Relaxed structures from a DFT study of the CsCl-type RhAl(110) / 8 N atoms per nm² / CsCl-type RhAl(110) junction

They can include metastable forms and reference structures, such as a clean host or a free molecule. Learned potentials proposed many of the starting structures, and made any amorphous part.

The stack (Al50N5Rh50), relaxed in r2SCAN under constraints:
105
Lattice="7.296 0 0 2.432 8.5984 0 0 0 33" pbc="T T F"
Rh 3.648 0 6.5
Al 6.08 0.86 6.5
Rh 1.216 1.72 6.5
Al 3.648 2.58 6.5
Rh 6.08 3.439 6.5
Al 1.216 4.299 6.5
Rh 3.648 5.159 6.5
Al 6.08 6.019 6.5
Rh 8.512 6.879 6.5
Al 3.648 7.739 6.5
Rh 0 0 8.606
Al 2.432 0.86 8.606
Rh 4.864 1.72 8.606
Al 7.296 2.58 8.606
Rh 2.432 3.439 8.606
Al 4.864 4.299 8.606
Rh 7.296 5.159 8.606
Al 2.432 6.019 8.606
Rh 4.864 6.879 8.606
Al 7.296 7.739 8.606
Al 6.074 0.852 10.712
Rh 1.212 1.715 10.698
Al 3.642 2.571 10.712
Rh 6.076 3.434 10.698
Al 8.506 4.291 10.712
Rh 3.644 5.154 10.698
Al 6.074 6.011 10.712
Rh 8.508 6.874 10.698
Al 3.642 7.73 10.712
Rh 6.076 8.593 10.698
Al 2.411 0.831 12.817
Rh 4.848 1.698 12.793
Al 7.275 2.551 12.817
Rh 2.416 3.418 12.793
Al 4.843 4.271 12.817
Rh 7.28 5.137 12.793
Al 2.412 5.99 12.817
Rh 4.848 6.857 12.793
Al 7.275 7.71 12.817
Rh 9.712 8.577 12.793
Rh 1.177 1.665 14.8
Rh 6.041 3.385 14.8
Rh 3.609 5.105 14.8
Rh 8.473 6.824 14.8
Rh 6.041 8.544 14.8
Al 6.081 0.862 15.02
Al 3.649 2.581 15.02
Al 1.217 4.301 15.02
Al 6.081 6.021 15.02
Al 3.649 7.74 15.02
N 4.566 1.298 16.281
N 2.134 3.018 16.28
N 6.998 4.738 16.281
N 4.567 6.458 16.28
N 9.43 8.177 16.28
Al 5.483 0.016 17.541
Al 3.051 1.736 17.541
Al 7.915 3.455 17.541
Al 5.483 5.175 17.541
Al 3.051 6.895 17.541
Rh 0.659 0.932 17.761
Rh 5.523 2.651 17.761
Rh 3.091 4.371 17.761
Rh 7.955 6.091 17.761
Rh 5.523 7.811 17.761
Al 1.857 0.046 19.744
Al 6.721 1.766 19.744
Al 4.289 3.485 19.744
Al 1.857 5.205 19.744
Al 6.721 6.925 19.744
Rh 4.284 0.899 19.768
Rh 1.852 2.619 19.768
Rh 6.716 4.338 19.768
Rh 4.284 6.058 19.768
Rh 9.148 7.778 19.768
Al 5.49 0.025 21.849
Al 3.058 1.745 21.849
Al 7.922 3.465 21.849
Al 5.49 5.185 21.849
Al 3.058 6.904 21.849
Rh 0.624 0.882 21.863
Rh 5.488 2.602 21.863
Rh 3.056 4.322 21.863
Rh 7.92 6.041 21.863
Rh 5.488 7.761 21.863
Al 1.836 0.017 23.955
Rh 4.268 0.877 23.955
Al 6.7 1.737 23.955
Rh 1.836 2.597 23.955
Al 4.268 3.457 23.955
Rh 6.7 4.316 23.955
Al 1.836 5.176 23.955
Rh 4.268 6.036 23.955
Al 6.7 6.896 23.955
Rh 9.132 7.756 23.955
Al 5.484 0.017 26.061
Rh 0.62 0.877 26.061
Al 3.052 1.737 26.061
Rh 5.484 2.597 26.061
Al 7.916 3.457 26.061
Rh 3.052 4.316 26.061
Al 5.484 5.176 26.061
Rh 7.916 6.036 26.061
Al 3.052 6.896 26.061
Rh 5.484 7.756 26.061

The stack (Al50N5Rh50), relaxed in r2SCAN under constraints:
105
Lattice="7.296 0 0 2.432 8.5984 0 0 0 33" pbc="T T F"
Rh 3.648 0 6.5
Al 6.08 0.86 6.5
Rh 1.216 1.72 6.5
Al 3.648 2.58 6.5
Rh 6.08 3.439 6.5
Al 1.216 4.299 6.5
Rh 3.648 5.159 6.5
Al 6.08 6.019 6.5
Rh 8.512 6.879 6.5
Al 3.648 7.739 6.5
Rh 0 0 8.606
Al 2.432 0.86 8.606
Rh 4.864 1.72 8.606
Al 7.296 2.58 8.606
Rh 2.432 3.439 8.606
Al 4.864 4.299 8.606
Rh 7.296 5.159 8.606
Al 2.432 6.019 8.606
Rh 4.864 6.879 8.606
Al 7.296 7.739 8.606
Al 6.074 0.852 10.712
Rh 1.212 1.715 10.698
Al 3.642 2.571 10.712
Rh 6.076 3.434 10.698
Al 8.506 4.291 10.712
Rh 3.644 5.154 10.698
Al 6.074 6.011 10.712
Rh 8.508 6.874 10.698
Al 3.642 7.73 10.712
Rh 6.076 8.593 10.698
Al 2.411 0.831 12.817
Rh 4.848 1.698 12.793
Al 7.275 2.551 12.817
Rh 2.416 3.418 12.793
Al 4.843 4.271 12.817
Rh 7.28 5.137 12.793
Al 2.411 5.99 12.817
Rh 4.848 6.857 12.793
Al 7.275 7.71 12.817
Rh 9.712 8.577 12.793
Rh 1.177 1.665 14.8
Rh 6.041 3.385 14.8
Rh 3.609 5.105 14.8
Rh 8.473 6.824 14.8
Rh 6.041 8.544 14.8
Al 6.081 0.862 15.02
Al 3.649 2.581 15.02
Al 1.217 4.301 15.02
Al 6.081 6.021 15.02
Al 3.649 7.74 15.02
N 4.567 1.299 16.28
N 2.135 3.018 16.281
N 6.999 4.738 16.28
N 4.567 6.458 16.28
N 9.431 8.178 16.28
Al 5.484 0.016 17.541
Al 3.052 1.736 17.541
Al 7.916 3.456 17.541
Al 5.484 5.175 17.541
Al 3.052 6.895 17.541
Rh 0.66 0.932 17.761
Rh 5.524 2.652 17.761
Rh 3.092 4.371 17.761
Rh 7.956 6.091 17.761
Rh 5.524 7.811 17.761
Al 1.858 0.046 19.744
Al 6.722 1.766 19.744
Al 4.29 3.486 19.744
Al 1.858 5.205 19.744
Al 6.722 6.925 19.744
Rh 4.285 0.899 19.768
Rh 1.853 2.619 19.768
Rh 6.717 4.339 19.768
Rh 4.285 6.058 19.768
Rh 9.149 7.778 19.768
Al 5.491 0.026 21.849
Al 3.059 1.745 21.849
Al 7.923 3.465 21.849
Al 5.491 5.185 21.849
Al 3.059 6.904 21.849
Rh 0.625 0.882 21.863
Rh 5.489 2.602 21.863
Rh 3.057 4.322 21.863
Rh 7.921 6.041 21.863
Rh 5.489 7.761 21.863
Al 1.837 0.017 23.955
Rh 4.269 0.877 23.955
Al 6.701 1.737 23.955
Rh 1.837 2.597 23.955
Al 4.269 3.457 23.955
Rh 6.701 4.317 23.955
Al 1.837 5.176 23.955
Rh 4.269 6.036 23.955
Al 6.701 6.896 23.955
Rh 9.133 7.756 23.955
Al 5.485 0.017 26.061
Rh 0.621 0.877 26.061
Al 3.053 1.737 26.061
Rh 5.485 2.597 26.061
Al 7.917 3.457 26.061
Rh 3.053 4.317 26.061
Al 5.485 5.176 26.061
Rh 7.917 6.036 26.061
Al 3.053 6.896 26.061
Rh 5.485 7.756 26.061

The stack (Al50N5Rh50), relaxed in r2SCAN under constraints:
105
Lattice="7.296 0 0 2.432 8.5984 0 0 0 33" pbc="T T F"
Rh 3.648 0 6.5
Al 6.08 0.86 6.5
Rh 1.216 1.72 6.5
Al 3.648 2.58 6.5
Rh 6.08 3.439 6.5
Al 1.216 4.299 6.5
Rh 3.648 5.159 6.5
Al 6.08 6.019 6.5
Rh 8.512 6.879 6.5
Al 3.648 7.739 6.5
Rh 0 0 8.606
Al 2.432 0.86 8.606
Rh 4.864 1.72 8.606
Al 7.296 2.58 8.606
Rh 2.432 3.439 8.606
Al 4.864 4.299 8.606
Rh 7.296 5.159 8.606
Al 2.432 6.019 8.606
Rh 4.864 6.879 8.606
Al 7.296 7.739 8.606
Rh 3.65 0.002 10.703
Al 6.083 0.865 10.704
Rh 1.218 1.721 10.703
Al 3.651 2.584 10.704
Rh 6.082 3.441 10.703
Al 1.219 4.304 10.704
Rh 3.65 5.161 10.703
Al 6.083 6.024 10.704
Rh 8.514 6.88 10.703
Al 3.651 7.743 10.704
Rh 0.009 0.012 12.791
Al 2.447 0.881 12.821
Rh 4.873 1.732 12.791
Al 7.311 2.601 12.821
Rh 2.441 3.451 12.791
Al 4.879 4.321 12.821
Rh 7.305 5.171 12.791
Al 2.447 6.04 12.821
Rh 4.873 6.891 12.791
Al 7.311 7.76 12.821
Rh 3.651 0.006 14.826
Rh 1.219 1.726 14.826
Rh 6.083 3.446 14.826
Rh 3.651 5.165 14.826
Rh 8.515 6.885 14.826
Al 6.075 0.854 14.957
Al 3.643 2.574 14.958
Al 8.507 4.294 14.958
Al 6.075 6.013 14.958
Al 3.643 7.733 14.958
N 0.299 0.423 16.269
N 5.163 2.143 16.269
N 2.731 3.863 16.269
N 7.595 5.582 16.269
N 5.163 7.302 16.269
Al 6.072 0.843 17.583
Al 3.641 2.563 17.582
Al 8.504 4.283 17.583
Al 6.072 6.002 17.583
Al 3.64 7.722 17.583
Rh 1.219 1.717 17.719
Rh 6.083 3.437 17.719
Rh 3.651 5.156 17.719
Rh 8.515 6.876 17.719
Rh 6.083 8.596 17.719
Al 2.445 0.87 19.723
Al 7.309 2.589 19.723
Al 4.877 4.309 19.723
Al 2.445 6.029 19.723
Al 7.309 7.748 19.723
Rh 0.007 0.001 19.752
Rh 4.871 1.72 19.752
Rh 2.439 3.44 19.752
Rh 7.303 5.16 19.752
Rh 4.871 6.879 19.752
Al 6.082 0.853 21.839
Rh 1.216 1.71 21.841
Al 3.65 2.573 21.839
Rh 6.08 3.429 21.841
Al 1.218 4.292 21.839
Rh 3.648 5.149 21.841
Al 6.082 6.012 21.839
Rh 8.512 6.869 21.841
Al 3.65 7.732 21.839
Rh 6.08 8.588 21.841
Al 2.43 0.848 23.938
Rh 4.862 1.708 23.938
Al 7.294 2.568 23.938
Rh 2.43 3.428 23.938
Al 4.862 4.288 23.938
Rh 7.294 5.148 23.938
Al 2.43 6.007 23.938
Rh 4.862 6.867 23.938
Al 7.294 7.727 23.938
Rh 2.43 8.587 23.938
Al 6.078 0.848 26.044
Rh 1.214 1.708 26.044
Al 3.646 2.568 26.044
Rh 6.078 3.428 26.044
Al 1.214 4.288 26.044
Rh 3.646 5.148 26.044
Al 6.078 6.007 26.044
Rh 8.51 6.867 26.044
Al 3.646 7.727 26.044
Rh 6.078 8.587 26.044

The stack (Al49N5Rh49), relaxed in r2SCAN under constraints:
103
Lattice="7.296 0 0 2.432 8.5984 0 0 0 33" pbc="T T F"
Rh 3.648 0 6.5
Al 6.08 0.86 6.5
Rh 1.216 1.72 6.5
Al 3.648 2.58 6.5
Rh 6.08 3.439 6.5
Al 1.216 4.299 6.5
Rh 3.648 5.159 6.5
Al 6.08 6.019 6.5
Rh 8.512 6.879 6.5
Al 3.648 7.739 6.5
Rh 0 0 8.606
Al 2.432 0.86 8.606
Rh 4.864 1.72 8.606
Al 7.296 2.58 8.606
Rh 2.432 3.439 8.606
Al 4.864 4.299 8.606
Rh 7.296 5.159 8.606
Al 2.432 6.019 8.606
Rh 4.864 6.879 8.606
Al 7.296 7.739 8.606
Rh 3.648 0.01 10.702
Al 6.085 0.856 10.71
Rh 1.22 1.723 10.707
Al 3.634 2.58 10.695
Rh 6.091 3.456 10.694
Al 1.215 4.29 10.72
Rh 3.632 5.132 10.682
Al 6.074 6.024 10.719
Rh 8.506 6.864 10.686
Al 3.649 7.731 10.716
Rh 9.696 8.572 12.731
Rh 4.817 1.727 12.762
Al 7.284 2.548 12.847
Rh 2.413 3.389 12.843
Al 4.858 4.293 12.805
Rh 7.321 5.156 12.818
Al 2.465 5.995 12.813
Rh 4.897 6.853 12.754
Al 7.268 7.751 12.838
Al 2.417 0.786 12.907
Rh 0.994 1.424 14.848
Rh 6.019 3.414 14.812
Rh 3.718 5.208 14.829
Rh 8.672 6.983 14.808
Al 5.744 0.903 14.877
Al 3.614 2.604 14.999
Al 1.34 4.34 14.978
Al 6.331 6.168 14.963
N 9.555 8.578 15.882
N 7.114 4.708 16.141
N 4.885 6.473 16.105
N 4.359 1.158 16.212
N 2.083 2.953 16.169
Al 3.136 6.954 16.8
Al 5.521 5.098 17.32
Al 5.452 0.001 17.399
Al 7.868 3.399 17.388
Al 2.955 1.727 17.454
Rh 5.439 2.574 17.533
Rh 3.073 4.377 17.526
Rh 8.027 6.152 17.505
Rh 0.575 0.855 17.623
Rh 5.493 7.818 17.626
Al 4.268 3.5 19.537
Rh 6.705 4.342 19.544
Al 1.858 5.221 19.524
Rh 4.279 6.075 19.537
Al 6.725 6.914 19.548
Al 1.834 0.042 19.599
Rh 4.256 0.908 19.623
Al 6.677 1.777 19.58
Rh 1.822 2.623 19.595
Rh 9.134 7.781 19.585
Al 5.465 5.199 21.633
Al 3.048 6.907 21.646
Al 5.485 0.024 21.659
Rh 0.607 0.893 21.685
Al 3.042 1.757 21.676
Rh 5.469 2.618 21.679
Al 7.898 3.479 21.665
Rh 3.041 4.336 21.66
Rh 7.904 6.04 21.661
Rh 5.477 7.764 21.682
Al 1.822 0.027 23.764
Rh 4.254 0.887 23.764
Al 6.686 1.747 23.764
Rh 1.822 2.607 23.764
Al 4.254 3.466 23.764
Rh 6.686 4.326 23.764
Al 1.822 5.186 23.764
Rh 4.254 6.046 23.764
Al 6.686 6.906 23.764
Rh 9.118 7.766 23.764
Al 5.47 0.027 25.87
Rh 0.606 0.887 25.87
Al 3.038 1.747 25.87
Rh 5.47 2.607 25.87
Al 7.902 3.466 25.87
Rh 3.038 4.326 25.87
Al 5.47 5.186 25.87
Rh 7.902 6.046 25.87
Al 3.038 6.906 25.87
Rh 5.47 7.766 25.87

The stack (Al49N5Rh49), relaxed in r2SCAN under constraints:
103
Lattice="7.296 0 0 2.432 8.5984 0 0 0 33" pbc="T T F"
Rh 3.648 0 6.5
Al 6.08 0.86 6.5
Rh 1.216 1.72 6.5
Al 3.648 2.58 6.5
Rh 6.08 3.439 6.5
Al 1.216 4.299 6.5
Rh 3.648 5.159 6.5
Al 6.08 6.019 6.5
Rh 8.512 6.879 6.5
Al 3.648 7.739 6.5
Rh 0 0 8.606
Al 2.432 0.86 8.606
Rh 4.864 1.72 8.606
Al 7.296 2.58 8.606
Rh 2.432 3.439 8.606
Al 4.864 4.299 8.606
Rh 7.296 5.159 8.606
Al 2.432 6.019 8.606
Rh 4.864 6.879 8.606
Al 7.296 7.739 8.606
Al 6.079 0.854 10.678
Rh 1.199 1.722 10.7
Al 3.614 2.59 10.693
Rh 6.076 3.448 10.702
Al 1.224 4.293 10.739
Rh 3.655 5.143 10.739
Al 6.084 5.994 10.717
Rh 8.538 6.886 10.668
Al 3.649 7.721 10.725
Rh 6.044 8.559 10.659
Rh 4.776 1.624 12.619
Rh 2.436 8.597 12.733
Al 2.42 0.839 12.82
Rh 2.386 3.428 12.829
Rh 7.362 5.231 12.794
Rh 4.887 6.815 12.823
Al 7.292 7.735 12.757
Al 7.247 2.655 12.873
Al 2.491 5.99 12.907
Al 4.849 4.275 13.043
N 5.72 2.936 13.987
Rh 8.55 7.031 14.81
Rh 6.091 8.512 14.781
Rh 1.189 1.661 14.866
Al 1.283 4.468 15.022
Al 6.229 6.012 15.005
Al 3.78 7.801 14.968
Al 5.759 1.502 15.073
Rh 3.752 5.47 15.21
N 7.06 0.204 15.46
N 1.95 3.1 16.148
N 6.928 4.587 16.111
N 4.448 1.132 16.314
Al 2.812 1.628 17.081
Rh 5.21 7.388 17.229
Al 7.719 3.281 17.323
Al 5.384 4.889 17.287
Rh 0.443 0.682 17.396
Al 2.879 6.656 17.383
Al 7.667 8.379 17.373
Rh 7.823 5.966 17.463
Rh 5.391 2.435 17.649
Rh 3.015 4.199 17.567
Al 4.161 8.43 19.405
Rh 4.112 0.693 19.531
Al 6.618 1.556 19.533
Rh 1.724 2.396 19.489
Rh 6.599 4.168 19.546
Al 1.705 5.009 19.51
Rh 4.151 5.874 19.549
Al 6.531 6.742 19.456
Rh 8.991 7.598 19.513
Al 4.143 3.302 19.569
Rh 0.488 0.687 21.614
Al 2.91 1.552 21.608
Rh 5.355 2.417 21.63
Al 7.794 3.271 21.603
Rh 2.913 4.134 21.626
Al 5.358 5.006 21.62
Rh 7.784 5.865 21.616
Al 2.919 6.723 21.604
Rh 5.344 7.578 21.616
Al 7.773 8.438 21.602
Rh 4.13 0.692 23.712
Al 6.562 1.552 23.712
Rh 1.698 2.412 23.712
Al 4.13 3.271 23.712
Rh 6.562 4.131 23.712
Al 1.698 4.991 23.712
Rh 4.13 5.851 23.712
Al 6.562 6.711 23.712
Rh 8.994 7.571 23.712
Al 4.13 8.431 23.712
Rh 0.482 0.692 25.818
Al 2.914 1.552 25.818
Rh 5.346 2.412 25.818
Al 7.778 3.271 25.818
Rh 2.914 4.131 25.818
Al 5.346 4.991 25.818
Rh 7.778 5.851 25.818
Al 2.914 6.711 25.818
Rh 5.346 7.571 25.818
Al 7.778 8.431 25.818

The stack (Al50N5Rh50), relaxed in r2SCAN under constraints:
105
Lattice="7.296 0 0 2.432 8.5984 0 0 0 33" pbc="T T F"
Rh 3.648 0 6.5
Al 6.08 0.86 6.5
Rh 1.216 1.72 6.5
Al 3.648 2.58 6.5
Rh 6.08 3.439 6.5
Al 1.216 4.299 6.5
Rh 3.648 5.159 6.5
Al 6.08 6.019 6.5
Rh 8.512 6.879 6.5
Al 3.648 7.739 6.5
Rh 0 0 8.606
Al 2.432 0.86 8.606
Rh 4.864 1.72 8.606
Al 7.296 2.58 8.606
Rh 2.432 3.439 8.606
Al 4.864 4.299 8.606
Rh 7.296 5.159 8.606
Al 2.432 6.019 8.606
Rh 4.864 6.879 8.606
Al 7.296 7.739 8.606
Al 6.076 0.851 10.711
Rh 1.212 1.721 10.692
Al 3.64 2.582 10.71
Rh 6.082 3.453 10.686
Al 8.505 4.303 10.723
Rh 3.641 5.159 10.703
Al 6.085 6.014 10.727
Rh 8.508 6.863 10.711
Al 3.648 7.725 10.71
Rh 6.083 8.588 10.693
Al 2.42 0.842 12.766
Rh 4.86 1.738 12.753
Al 7.278 2.56 12.778
Rh 2.397 3.423 12.823
Al 4.835 4.304 12.792
Rh 4.877 6.872 12.803
Al 7.336 7.697 12.842
Rh 2.425 8.558 12.779
Rh 7.296 5.141 12.875
Al 2.405 6.022 12.868
Rh 3.695 0.075 14.74
Rh 1.112 1.566 14.773
Rh 5.986 3.352 14.792
Rh 3.583 5.105 14.845
Al 6.084 0.862 14.96
Al 3.436 2.534 14.989
Al 8.476 4.345 15.125
Al 6.22 6.119 15.09
Rh 8.643 6.998 15.117
Al 3.786 7.721 15.071
N 4.388 3.578 16.216
N 6.885 4.65 16.247
N 4.641 6.371 16.198
N 1.734 2.896 16.327
N 3.845 0.71 16.746
Rh 0.185 0.396 17.293
Al 7.467 3.155 17.422
Al 5.271 4.907 17.363
Al 2.937 6.541 17.392
Al 7.656 8.236 17.423
Al 2.374 1.521 17.515
Rh 5.119 2.219 17.704
Rh 2.851 4.055 17.725
Rh 7.825 5.867 17.734
Rh 5.256 7.644 17.856
Al 6.477 1.468 19.635
Rh 6.452 4.073 19.635
Rh 1.562 2.377 19.713
Al 4.032 3.214 19.742
Al 1.619 4.945 19.733
Rh 4.045 5.792 19.671
Al 6.477 6.648 19.722
Rh 8.901 7.533 19.715
Al 3.961 8.412 19.713
Rh 4.019 0.643 19.793
Rh 0.365 0.647 21.811
Al 2.8 1.498 21.811
Rh 5.245 2.366 21.817
Al 7.652 3.223 21.798
Rh 2.807 4.082 21.829
Al 5.236 4.936 21.786
Rh 7.666 5.784 21.809
Al 2.813 6.657 21.79
Rh 5.229 7.506 21.816
Al 7.673 8.377 21.804
Rh 4.019 0.638 23.907
Al 6.451 1.497 23.907
Rh 1.587 2.357 23.907
Al 4.019 3.217 23.907
Rh 6.451 4.077 23.907
Al 1.587 4.937 23.907
Rh 4.019 5.797 23.907
Al 6.451 6.656 23.907
Rh 8.883 7.516 23.907
Al 4.019 8.376 23.907
Rh 0.371 0.638 26.014
Al 2.803 1.497 26.014
Rh 5.235 2.357 26.014
Al 7.667 3.217 26.014
Rh 2.803 4.077 26.014
Al 5.235 4.937 26.014
Rh 7.667 5.797 26.014
Al 2.803 6.656 26.014
Rh 5.235 7.516 26.014
Al 7.667 8.376 26.014

The stack (Al49N5Rh49), relaxed in r2SCAN under constraints:
103
Lattice="7.296 0 0 2.432 8.5984 0 0 0 33" pbc="T T F"
Rh 3.648 0 6.5
Al 6.08 0.86 6.5
Rh 1.216 1.72 6.5
Al 3.648 2.58 6.5
Rh 6.08 3.439 6.5
Al 1.216 4.299 6.5
Rh 3.648 5.159 6.5
Al 6.08 6.019 6.5
Rh 8.512 6.879 6.5
Al 3.648 7.739 6.5
Rh 0 0 8.606
Al 2.432 0.86 8.606
Rh 4.864 1.72 8.606
Al 7.296 2.58 8.606
Rh 2.432 3.439 8.606
Al 4.864 4.299 8.606
Rh 7.296 5.159 8.606
Al 2.432 6.019 8.606
Rh 4.864 6.879 8.606
Al 7.296 7.739 8.606
Al 6.082 0.863 10.704
Rh 1.215 1.721 10.695
Al 3.641 2.591 10.72
Rh 6.077 3.434 10.692
Al 8.511 4.302 10.719
Rh 3.654 5.168 10.694
Al 6.093 6.011 10.723
Rh 8.513 6.877 10.695
Al 3.652 7.741 10.701
Rh 6.08 8.597 10.691
Rh 0.013 0.007 12.77
Al 2.448 0.887 12.812
Rh 4.88 1.721 12.774
Al 7.325 2.623 12.841
Rh 2.445 3.448 12.778
Al 4.886 4.31 12.822
Rh 7.284 5.162 12.791
Al 2.423 6.017 12.823
Rh 4.86 6.895 12.781
Al 7.302 7.748 12.814
Rh 3.648 0.025 14.797
Rh 1.216 1.716 14.817
Rh 6.064 3.381 14.839
Rh 3.646 5.146 14.786
Rh 8.497 6.879 14.797
Al 6.094 0.803 14.921
Al 3.612 2.596 14.933
Al 3.632 7.717 14.945
Al 6.049 5.985 14.954
Al 8.288 4.002 16.212
N 5.088 7.238 16.21
N 0.319 0.429 16.268
N 5.029 1.891 16.276
N 2.884 3.883 16.275
N 7.54 5.74 16.263
Al 6.099 6.169 17.548
Al 6.084 0.821 17.561
Al 3.656 2.593 17.554
Rh 6.086 3.444 17.641
Al 3.817 7.835 17.558
Rh 1.239 1.752 17.658
Rh 3.713 5.209 17.672
Rh 8.561 6.908 17.657
Al 2.543 0.913 19.588
Al 7.382 2.697 19.619
Al 4.938 4.374 19.646
Al 2.485 6.066 19.64
Al 7.334 7.825 19.589
Rh 0.076 0.061 19.679
Rh 4.945 1.771 19.693
Rh 2.51 3.49 19.676
Rh 7.336 5.244 19.667
Rh 4.917 6.955 19.692
Al 3.702 2.649 21.74
Al 1.277 4.366 21.731
Al 6.156 6.076 21.742
Rh 3.712 0.062 21.752
Al 6.15 0.926 21.754
Rh 1.278 1.78 21.757
Rh 6.148 3.51 21.775
Rh 3.707 5.215 21.779
Rh 8.576 6.947 21.759
Al 3.71 7.804 21.76
Rh 0.064 0.065 23.851
Al 2.496 0.924 23.851
Rh 4.928 1.784 23.851
Al 7.36 2.644 23.851
Rh 2.496 3.504 23.851
Al 4.928 4.364 23.851
Rh 7.36 5.224 23.851
Al 2.496 6.083 23.851
Rh 4.928 6.943 23.851
Al 7.36 7.803 23.851
Rh 3.712 0.065 25.957
Al 6.144 0.924 25.957
Rh 1.28 1.784 25.957
Al 3.712 2.644 25.957
Rh 6.144 3.504 25.957
Al 1.28 4.364 25.957
Rh 3.712 5.224 25.957
Al 6.144 6.083 25.957
Rh 8.576 6.943 25.957
Al 3.712 7.803 25.957

The stack (Al49N5Rh49), relaxed in r2SCAN under constraints:
103
Lattice="7.296 0 0 2.432 8.5984 0 0 0 33" pbc="T T F"
Rh 3.648 0 6.5
Al 6.08 0.86 6.5
Rh 1.216 1.72 6.5
Al 3.648 2.58 6.5
Rh 6.08 3.439 6.5
Al 1.216 4.299 6.5
Rh 3.648 5.159 6.5
Al 6.08 6.019 6.5
Rh 8.512 6.879 6.5
Al 3.648 7.739 6.5
Rh 0 0 8.606
Al 2.432 0.86 8.606
Rh 4.864 1.72 8.606
Al 7.296 2.58 8.606
Rh 2.432 3.439 8.606
Al 4.864 4.299 8.606
Rh 7.296 5.159 8.606
Al 2.432 6.019 8.606
Rh 4.864 6.879 8.606
Al 7.296 7.739 8.606
Al 6.086 0.866 10.714
Rh 1.216 1.734 10.686
Al 3.655 2.582 10.713
Rh 6.09 3.452 10.697
Al 8.504 4.306 10.706
Rh 3.654 5.167 10.701
Al 6.086 6.021 10.722
Rh 8.512 6.865 10.691
Al 3.649 7.747 10.728
Rh 6.075 8.591 10.691
Rh 4.85 1.746 12.738
Rh 0.009 0.009 12.759
Al 2.387 0.89 12.798
Rh 2.407 3.461 12.784
Al 4.891 4.308 12.813
Rh 7.321 5.17 12.837
Al 2.461 6.044 12.82
Rh 4.908 6.895 12.823
Al 7.336 7.764 12.785
Al 7.298 2.55 12.872
Rh 3.703 0.112 14.703
Rh 6.01 3.349 14.839
Rh 3.693 5.169 14.799
Rh 8.607 7.044 14.796
Al 3.364 2.566 14.923
Rh 1.106 1.478 14.965
Al 8.365 4.177 15.039
Al 6.128 5.894 15.075
Al 3.78 7.609 15.077
Al 6.144 0.831 15.704
N 4.796 2.039 16.012
N 2.647 3.903 16.14
N 7.75 5.633 16.195
N 5.555 7.332 16.242
Al 2.4 0.167 17.318
Al 4.356 3.383 17.308
Al 2.045 5.348 17.302
Al 7.167 7.189 17.28
Rh 2.391 7.934 17.304
Rh 1.829 2.516 17.515
Rh 6.75 4.267 17.52
Rh 4.459 5.98 17.454
N 4.098 0.212 18.243
Al 5.687 0.087 19.31
Al 3.29 1.639 19.379
Rh 0.808 0.826 19.539
Al 8.026 3.4 19.495
Rh 3.171 4.247 19.473
Al 5.6 5.119 19.508
Rh 8.053 6.025 19.484
Al 3.189 6.844 19.473
Rh 5.63 2.62 19.555
Rh 5.589 7.592 19.685
Rh 4.421 0.828 21.605
Al 6.855 1.69 21.572
Rh 2.005 2.564 21.607
Al 4.423 3.401 21.583
Rh 6.882 4.296 21.644
Al 1.995 5.136 21.579
Rh 4.4 5.962 21.645
Al 6.875 6.847 21.63
Rh 9.274 7.716 21.601
Al 4.4 8.585 21.611
Rh 0.779 0.838 23.703
Al 3.211 1.698 23.703
Rh 5.643 2.558 23.703
Al 8.075 3.418 23.703
Rh 3.211 4.277 23.703
Al 5.643 5.137 23.703
Rh 8.075 5.997 23.703
Al 3.211 6.857 23.703
Rh 5.643 7.717 23.703
Al 8.075 8.577 23.703
Rh 4.427 0.838 25.809
Al 6.859 1.698 25.809
Rh 1.995 2.558 25.809
Al 4.427 3.418 25.809
Rh 6.859 4.277 25.809
Al 1.995 5.137 25.809
Rh 4.427 5.997 25.809
Al 6.859 6.857 25.809
Rh 9.291 7.717 25.809
Al 4.427 8.577 25.809
